Relaxed point defects in Lu4As3Sb (Pm-3m)

Each is one defect in a periodic cell, named by the atoms that it adds and removes. Nearby atoms may have rearranged, and its site needn't be the most stable one. Unless it was free, the lattice is the bulk crystal's, which may come from another functional.

One interstitial H atom (As3HLu4Sb), relaxed in r2SCAN+rVV10 with the lattice free:
9
Lattice="5.7745 0.0192 0.0192 0.0192 5.7745 -0.0192 0.0192 -0.0192 5.7745" pbc="T T T"
Sb 5.591 0.021 0.062
As 5.775 2.649 2.69
As 2.982 5.611 2.671
Lu 2.893 2.718 2.76
Lu 0.12 5.491 2.882
H 1.271 4.341 4.382
Lu 0.12 2.841 5.533
Lu 2.771 5.491 5.533
As 2.982 2.63 5.652
